Relaxed crystal structures

LiMgAlH6 (P321), relaxed in r2SCAN+rVV10:
{"group": "P321", "cell": {"a": 7.934, "c": 4.33}, "sites": [["Li", "3e", 0.2953, 0, 0], ["Mg", "3f", 0.6371, 0, 0.5], ["Al", "1b", 0, 0, 0.5], ["Al", "2d", "1/3", "2/3", 0.003], ["H", "6g", 0.0939, 0.8849, 0.28], ["H", "6g", 0.1267, 0.5451, 0.2295], ["H", "6g", 0.2226, 0.7632, 0.7777]]}

MgAlH5 (C2221), relaxed in r2SCAN+rVV10:
{"group": "C222_1", "cell": {"a": 4.507, "b": 12.932, "c": 4.235}, "sites": [["Mg", "4b", 0, 0.1797, 0.25], ["Al", "4b", 0, 0.4084, 0.25], ["H", "4a", 0.6593, 0, 0], ["H", "8c", 0.1544, 0.305, 0.0283], ["H", "8c", 0.1948, 0.0934, 0.9731]]}

LiMgAlF6 (P321), relaxed in r2SCAN+rVV10:
{"group": "P321", "cell": {"a": 8.27, "c": 4.483}, "sites": [["Li", "3e", 0.2988, 0, 0], ["Mg", "3f", 0.6406, 0, 0.5], ["Al", "1b", 0, 0, 0.5], ["Al", "2d", "1/3", "2/3", 0.0043], ["F", "6g", 0.0962, 0.8861, 0.2788], ["F", "6g", 0.1263, 0.5508, 0.2334], ["F", "6g", 0.2193, 0.7604, 0.7772]]}

CsMgAlF6 (Imma), relaxed in r2SCAN+rVV10:
{"group": "Imma", "cell": {"a": 7.003, "b": 7.155, "c": 9.992}, "sites": [["Cs", "4e", 0, 0.25, 0.6241], ["Mg", "4a", 0, 0, 0], ["Al", "4c", 0.25, 0.25, 0.25], ["F", "4e", 0, 0.25, 0.3029], ["F", "4e", 0, 0.25, 0.9232], ["F", "16j", 0.2033, 0.0724, 0.1285]]}
